Relaxed crystal structures

AgGdTe2 (P3m1), relaxed in r2SCAN:
{"group": "P3m1", "cell": {"a": 4.523, "c": 7.294}, "sites": [["Gd", "1a", 0, 0, 0], ["Te", "1b", "1/3", "2/3", 0.2492], ["Te", "1c", "2/3", "1/3", 0.7762], ["Ag", "1c", "2/3", "1/3", 0.3968]]}

AgLuTe2 (P-421m), relaxed in r2SCAN:
{"group": "P-42_1m", "cell": {"a": 7.078, "c": 4.581}, "sites": [["Lu", "2c", 0, 0.5, 0.7954], ["Ag", "2a", 0, 0, 0], ["Te", "4e", 0.2012, 0.7012, 0.2847]]}

AgLaTe2 (P-421m), relaxed in r2SCAN:
{"group": "P-42_1m", "cell": {"a": 7.398, "c": 4.933}, "sites": [["La", "2c", 0, 0.5, 0.7702], ["Ag", "2a", 0, 0, 0], ["Te", "4e", 0.2, 0.7, 0.2586]]}

NaLaTe2 (P-421m), relaxed in r2SCAN:
{"group": "P-42_1m", "cell": {"a": 7.887, "c": 4.631}, "sites": [["La", "2c", 0, 0.5, 0.7538], ["Na", "2a", 0, 0, 0], ["Te", "4e", 0.2037, 0.7037, 0.2597]]}

La2SnTe (R-3m), relaxed in PBE:
{"group": "R-3m", "cell": {"a": 4.636, "c": 22.754}, "sites": [["Sn", "3a", 0, 0, 0], ["Te", "3b", 0, 0, 0.5], ["La", "6c", 0, 0, 0.2532]]}

AgLuTe2 (R-3m), relaxed in r2SCAN:
{"group": "R-3m", "cell": {"a": 4.323, "c": 21.074}, "sites": [["Ag", "3a", 0, 0, 0], ["Lu", "3b", 0, 0, 0.5], ["Te", "6c", 0, 0, 0.2491]]}

LuAuTe2 (P-421m), relaxed in r2SCAN:
{"group": "P-42_1m", "cell": {"a": 6.784, "c": 4.826}, "sites": [["Lu", "2c", 0, 0.5, 0.8239], ["Au", "2a", 0, 0, 0], ["Te", "4e", 0.2, 0.7, 0.2988]]}

AgLuTe2 (P-4n2), relaxed in r2SCAN:
{"group": "P-4n2", "cell": {"a": 7.225, "c": 4.503}, "sites": [["Ag", "2a", 0, 0, 0], ["Lu", "2c", 0, 0.5, 0.25], ["Te", "4g", 0.3005, 0.8005, 0.25]]}

Cu3TaTe4 (P-43m), relaxed in PBE:
{"group": "P-43m", "cell": {"a": 6.01}, "sites": [["Ta", "1a", 0, 0, 0], ["Cu", "3d", 0.5, 0, 0], ["Te", "4e", 0.2561, 0.2561, 0.2561]]}
